Ca3FeRuO8 (R3m)

Ca3FeRuO8 was derived from Ba3Fe2O8 (R-3m; itself a constructed crystal) by replacing 50% of the Fe by Ru in an ordered pattern, then replacing Ba by Ca.

Method
r2SCAN: meta-GGA DFT (VASP), gave the structure
PBEsol: plane-wave DFT (VASP), relaxed for itself

Computing times, on virtual CPUs of a shared Intel Xeon server
Method | k-points | One run
r2SCAN (VASP) | 7×7×7 | not given
r2SCAN (GPAW) | 7×7×7 | 26 min on 8 CPUs
PBEsol (VASP) | 7×7×7 | not given
HSE06 (VASP) | 4×4×4 | not given
One run is the wall time to compute the 13-atom cell from scratch, at fixed geometry with those k-points, plus any analysis of its bands, orbitals and charges, which differs between methods.

A machine-learned potential finds that this structure, once disturbed, distorts and gains at least 108 meV per atom. Under r2SCAN, the cell relaxed in another spin state than its last run found. The relaxed state has a net moment of 1.6 μB per cell, against 5.1, and lies 0.724 eV per cell higher. The last r2SCAN run on this cell left a force of 2.14 eV/Å and a stress of 3.3 GPa, so it isn't at rest in the electronic state that this run found. That state may be a false one, with values that are far off. r2SCAN tends to overstate a metal's moments. The density of states is a broadened average over interpolated bands, and can be 20% or more from the value at the Fermi level itself. The spins were started parallel, and another order may lie lower.

Structure
The crystal is trigonal (R3m). Its primitive cell in fractional coordinates:
a, b, c = 5.496, 5.496, 7.163 Å; α, β, γ = 112.56°, 112.56°, 60°
O 0.3123 0.3123 0.9368
O 0.6858 0.6858 0.0574
O 0.7331 0.2291 0.6953
O 0.2572 0.7928 0.3071
O 0.7331 0.7331 0.6953
O 0.2572 0.2572 0.3071
O 0.2291 0.7331 0.6953
O 0.7928 0.2572 0.3071
Ru 0.4043 0.4043 0.2128
Fe 0.5971 0.5971 0.7912
Ca 0.9962 0.9962 0.9885
Ca 0.1992 0.1992 0.5976
Ca 0.8028 0.8028 0.4085

Properties
Property | r2SCAN | PBEsol
Formation energy (eV/atom) | −2.054 | −1.903
Spin moment per atom (μB) | 0.39 | 0.31
Volume per atom (Å³) | 12.92 | 12.74
Density of states within 0.4 eV of E_F (states/eV per atom) | 0.35 | 0.57

It has no band gap in r2SCAN, and the states at the Fermi level are mainly O p, Ru d and Fe d. The machine-learned potential PET-OMat-S disagrees on the volume per atom, giving 13.85 Å³. PBEsol+DMFT in the program w2dynamics has no result, as it moved more charge than its fixed density allows.

Stability
At 0 K, the machine-learned potential PET-OMat-S finds it unstable, with imaginary vibration at the zone centre (down to 165i cm⁻¹).